Relaxed crystal structures

LiNbO3 (R-3), relaxed in r2SCAN+rVV10:
{"group": "R-3", "cell": {"a": 5.192, "c": 14.09}, "sites": [["Li", "6c", 0, 0, 0.1433], ["Nb", "6c", 0, 0, 0.3566], ["O", "18f", 0.027, 0.3164, 0.255]]}

CaNbO2N (I212121), relaxed in r2SCAN+rVV10:
{"group": "I2_12_12_1", "cell": {"a": 5.634, "b": 7.794, "c": 5.588}, "sites": [["Ca", "4c", 0, 0.25, 0.766], ["Nb", "4a", 0.0172, 0, 0.25], ["O", "4c", 0, 0.25, 0.348], ["O", "4b", 0.25, 0.4437, 0], ["N", "4b", 0.25, 0.0491, 0]]}

K2Nb2O5S (P4mm), relaxed in r2SCAN+rVV10:
{"group": "P4mm", "cell": {"a": 3.869, "c": 10.558}, "sites": [["O", "2c", 0.5, 0, 0], ["Nb", "1b", 0.5, 0.5, 0.0392], ["S", "1b", 0.5, 0.5, 0.2523], ["K", "1a", 0, 0, 0.3739], ["O", "2c", 0.5, 0, 0.5629], ["Nb", "1b", 0.5, 0.5, 0.6032], ["O", "1b", 0.5, 0.5, 0.7713], ["K", "1a", 0, 0, 0.8221]]}

LiNbO3 (Cmcm), relaxed in r2SCAN+rVV10:
{"group": "Cmcm", "cell": {"a": 3.928, "b": 15.399, "c": 3.781}, "sites": [["Nb", "4c", 0, 0.0919, 0.25], ["O", "4c", 0, 0.212, 0.25], ["O", "4c", 0, 0.5948, 0.25], ["O", "4c", 0, 0.9442, 0.25], ["Li", "4c", 0, 0.7289, 0.25]]}

LiNbO3 (P21/m), relaxed in r2SCAN+rVV10:
{"group": "P2_1/m", "cell": {"a": 4.006, "b": 3.784, "c": 7.803, "beta": 103.29}, "sites": [["Li", "2e", 0.2392, 0.25, 0.4596], ["Nb", "2e", 0.6501, 0.25, 0.1811], ["O", "2e", 0.1089, 0.25, 0.1876], ["O", "2e", 0.4375, 0.25, 0.888], ["O", "2e", 0.7152, 0.25, 0.4237]]}

Rb2Nb2O5S (P4mm), relaxed in r2SCAN+rVV10:
{"group": "P4mm", "cell": {"a": 3.822, "c": 12.139}, "sites": [["Rb", "1a", 0, 0, 0], ["Rb", "1a", 0, 0, 0.4541], ["Nb", "1b", 0.5, 0.5, 0.2236], ["Nb", "1b", 0.5, 0.5, 0.6736], ["O", "1b", 0.5, 0.5, 0.3698], ["O", "2c", 0.5, 0, 0.1814], ["O", "2c", 0.5, 0, 0.6317], ["S", "1b", 0.5, 0.5, 0.8575]]}

RbAl2NbO6 (P-31m), relaxed in r2SCAN+rVV10:
{"group": "P-31m", "cell": {"a": 5.032, "c": 6.877}, "sites": [["Nb", "1a", 0, 0, 0], ["Al", "2c", "1/3", "2/3", 0], ["O", "6k", 0.3434, 0, 0.1428], ["Rb", "1b", 0, 0, 0.5]]}

KLiNb2O6 (P-3), relaxed in r2SCAN+rVV10:
{"group": "P-3", "cell": {"a": 5.264, "c": 6.138}, "sites": [["Li", "1a", 0, 0, 0], ["Nb", "2d", "1/3", "2/3", 0.0408], ["O", "6g", 0.3581, 0.0048, 0.17], ["K", "1b", 0, 0, 0.5]]}

CsLiNb2O6 (P-3), relaxed in r2SCAN+rVV10:
{"group": "P-3", "cell": {"a": 5.282, "c": 6.898}, "sites": [["Li", "1a", 0, 0, 0], ["Nb", "2d", "1/3", "2/3", 0.0342], ["O", "6g", 0.3607, 0.0039, 0.1518], ["Cs", "1b", 0, 0, 0.5]]}

CsLiNb2O6 (P-3), relaxed in r2SCAN:
{"group": "P-3", "cell": {"a": 5.299, "c": 6.986}, "sites": [["Li", "1a", 0, 0, 0], ["Nb", "2d", "1/3", "2/3", 0.0338], ["O", "6g", 0.361, 0.0029, 0.1499], ["Cs", "1b", 0, 0, 0.5]]}
